Relaxed structures: Fm-3m Pt(111) on P42/mnm RuO2(110)

12 cells of Pt(111) on 4 of RuO2(110), with [3-2-1] along [1-11]; the film is strained by +2.8% and −4.9% in the plane and +1.4% along its normal. The learned potential PET-MAD placed the film on the substrate, for up to three pairs of terminations. DFT then relaxed up to 6 Å on each side of the interface, with the rest of the substrate held and the rest of the film rigid, and the same atoms of each slab alone.

The interface (O64Pt72Ru32), relaxed in r2SCAN+rVV10:
168
Lattice="3.1103 6.3195 0 -9.3307 6.3195 0 0 0 38.4" pbc="T T F"
O -0.004 0.005 6.647
O -6.225 6.324 6.647
O -3.115 6.324 6.647
O -0.004 6.324 6.647
Ru -7.778 6.32 7.739
Ru -4.668 6.321 7.739
Ru -1.557 6.321 7.739
Ru 1.553 6.321 7.739
O -1.554 1.961 7.771
O -4.663 4.363 7.77
O -1.553 4.363 7.77
O 1.558 4.363 7.77
O -7.775 8.28 7.771
O -4.664 8.28 7.771
O -1.554 8.28 7.771
O -4.663 10.682 7.77
Ru -3.108 3.162 7.915
Ru 0.002 3.162 7.915
Ru -6.218 9.482 7.915
Ru -3.108 9.482 7.915
O 0.002 0.001 9.029
O -6.219 6.321 9.029
O -3.109 6.321 9.029
O 0.002 6.321 9.029
O -3.111 3.159 9.784
O -0.001 3.159 9.784
O -6.222 9.479 9.784
O -3.111 9.479 9.784
Ru 0.001 0.002 10.969
O -1.554 1.221 10.983
Ru -4.666 3.16 10.998
Ru -1.555 3.16 10.998
Ru 1.555 3.16 10.998
O -4.664 5.1 10.985
O -1.553 5.1 10.985
O 1.557 5.1 10.985
Ru -6.219 6.322 10.969
Ru -3.109 6.322 10.969
Ru 0.001 6.322 10.969
O -7.774 7.54 10.983
O -4.664 7.54 10.983
O -1.554 7.54 10.983
Ru -4.666 9.48 10.998
O -4.664 11.42 10.985
O -3.11 3.16 12.218
O 0 3.16 12.218
O -6.22 9.479 12.218
O -3.11 9.479 12.218
O 0 0 12.919
O -6.221 6.319 12.919
O -3.11 6.319 12.919
O 0 6.32 12.919
O -1.556 1.931 14.143
Ru -3.12 3.159 14.143
Ru -0.001 3.161 14.115
O 1.553 4.394 14.133
O -7.768 8.245 14.13
Ru -6.218 9.477 14.118
Ru -3.105 9.476 14.147
O -4.668 10.709 14.15
O -4.673 4.391 14.156
O -1.565 4.391 14.155
Ru -7.774 6.318 14.173
Ru -4.663 6.317 14.185
Ru -1.558 6.318 14.183
Ru 1.553 6.323 14.171
O -4.658 8.243 14.154
O -1.551 8.244 14.151
O -9.327 6.322 15.403
O -6.225 6.31 15.4
O -3.114 6.317 15.444
O 0.001 6.323 15.392
O 0.008 3.154 16.006
O -6.217 9.464 16.015
O -3.142 3.156 16.075
O -3.088 9.454 16.082
Ru -1.532 3.151 17.218
Ru -7.768 9.474 17.207
Ru -4.692 9.46 17.239
O -1.549 1.228 17.273
O 1.561 5.079 17.274
O -7.767 7.545 17.308
Ru -1.559 9.456 17.343
O -4.684 11.383 17.296
O -4.673 5.075 17.403
O -1.526 5.086 17.373
Ru -6.242 6.292 17.362
Ru -3.123 6.298 17.418
Ru 0.017 6.317 17.356
O -4.714 7.528 17.372
O -1.558 7.516 17.432
Ru -6.222 12.63 17.36
O -2.984 3.088 18.449
O 0.054 3.125 18.408
O -3.232 9.457 18.455
O -6.278 9.561 18.527
Pt 0.081 1.072 19.996
Pt -6.799 5.908 19.999
Pt 0.532 6.394 19.971
Pt -6.418 11.15 20.058
Pt -2.022 5.374 20.214
Pt -4.207 6.937 20.154
Pt -2.364 2.712 20.331
Pt 0.224 3.768 20.292
Pt -6.601 8.493 20.284
Pt -4.547 4.37 20.41
Pt -1.669 7.939 20.405
Pt -3.859 9.573 20.361
Pt 2.351 6.174 22.333
Pt -7.516 7.26 22.429
Pt -0.512 2.476 22.495
Pt -0.241 5.135 22.508
Pt -4.903 8.326 22.534
Pt -7.258 9.891 22.522
Pt -4.673 10.958 22.486
Pt -2.82 4.087 22.646
Pt -5.232 5.705 22.6
Pt -2.616 6.717 22.642
Pt 0.04 7.741 22.598
Pt -2.297 9.367 22.693
Pt -1.403 1.268 24.771
Pt 1.148 2.338 24.816
Pt -1.154 3.903 24.844
Pt 1.425 4.977 24.775
Pt -8.457 6.033 24.762
Pt -0.902 6.534 24.842
Pt -5.887 7.094 24.807
Pt -5.615 9.724 24.827
Pt -3.766 2.849 24.89
Pt -6.156 4.462 24.863
Pt -3.531 5.49 24.862
Pt -3.291 8.131 24.868
Pt 0.212 1.112 27.099
Pt -2.121 2.692 27.099
Pt 0.471 3.745 27.099
Pt -4.454 4.272 27.099
Pt -1.862 5.325 27.099
Pt -6.786 5.852 27.099
Pt 0.73 6.378 27.099
Pt -4.194 6.905 27.099
Pt -1.602 7.958 27.099
Pt -6.527 8.485 27.099
Pt -3.935 9.538 27.099
Pt -6.268 11.118 27.099
Pt -0.483 2.511 29.378
Pt -2.815 4.091 29.378
Pt -0.223 5.144 29.378
Pt -5.148 5.671 29.378
Pt 2.368 6.198 29.378
Pt -2.556 6.724 29.378
Pt -7.481 7.251 29.378
Pt 0.036 7.778 29.378
Pt -4.889 8.304 29.378
Pt -2.297 9.357 29.378
Pt -7.221 9.884 29.378
Pt -4.629 10.937 29.378
Pt -1.425 1.28 31.7
Pt -3.758 2.86 31.7
Pt -1.166 3.913 31.7
Pt -6.091 4.44 31.7
Pt 1.426 4.967 31.7
Pt -3.499 5.493 31.7
Pt -8.423 6.02 31.7
Pt -0.907 6.547 31.7
Pt -5.831 7.073 31.7
Pt -3.24 8.126 31.7
Pt -8.164 8.653 31.7
Pt -5.572 9.706 31.7

The strained slab of Fm-3m Pt(111) alone (Pt72), relaxed in r2SCAN+rVV10:
72
Lattice="3.1103 6.3195 0 -9.3307 6.3195 0 0 0 25.6" pbc="T T F"
Pt 0.131 1.094 7.111
Pt -2.202 2.674 7.112
Pt 0.389 3.727 7.112
Pt -4.536 4.254 7.111
Pt -1.944 5.307 7.111
Pt -6.868 5.834 7.11
Pt 0.649 6.36 7.111
Pt -4.276 6.887 7.111
Pt -1.684 7.94 7.111
Pt -6.608 8.467 7.112
Pt -4.017 9.52 7.112
Pt -6.35 11.1 7.111
Pt -0.547 2.497 9.415
Pt -2.88 4.077 9.415
Pt -0.29 5.131 9.415
Pt -5.214 5.657 9.415
Pt 2.302 6.184 9.415
Pt -2.622 6.71 9.415
Pt -7.546 7.237 9.415
Pt -0.029 7.764 9.415
Pt -4.953 8.29 9.415
Pt -2.361 9.344 9.415
Pt -7.286 9.87 9.415
Pt -4.695 10.924 9.415
Pt -1.479 1.269 11.681
Pt 1.113 2.322 11.681
Pt -3.811 2.849 11.681
Pt -1.22 3.902 11.681
Pt -6.144 4.429 11.681
Pt 1.372 4.955 11.681
Pt -3.553 5.482 11.681
Pt -8.478 6.009 11.681
Pt -0.961 6.535 11.681
Pt -5.886 7.062 11.681
Pt -3.293 8.115 11.681
Pt -5.626 9.695 11.681
Pt 0.176 1.093 13.941
Pt -2.156 2.672 13.941
Pt 0.436 3.726 13.941
Pt -4.489 4.252 13.941
Pt -1.897 5.306 13.941
Pt -6.822 5.832 13.941
Pt 0.695 6.359 13.941
Pt -4.23 6.885 13.941
Pt -1.638 7.939 13.941
Pt -6.562 8.465 13.941
Pt -3.971 9.519 13.941
Pt -6.303 11.098 13.941
Pt -0.518 2.492 16.22
Pt -2.851 4.072 16.22
Pt -0.259 5.125 16.22
Pt -5.183 5.652 16.22
Pt 2.333 6.178 16.22
Pt -2.591 6.705 16.22
Pt -7.516 7.231 16.22
Pt 0 7.758 16.22
Pt -4.924 8.285 16.22
Pt -2.332 9.338 16.22
Pt -7.257 9.865 16.22
Pt -4.665 10.918 16.22
Pt -1.461 1.261 18.541
Pt 1.131 2.314 18.541
Pt -3.793 2.841 18.541
Pt -1.201 3.894 18.541
Pt -6.126 4.42 18.541
Pt 1.39 4.947 18.541
Pt -3.534 5.474 18.541
Pt -8.459 6 18.541
Pt -0.942 6.527 18.541
Pt -5.867 7.054 18.541
Pt -3.275 8.107 18.541
Pt -5.608 9.687 18.541
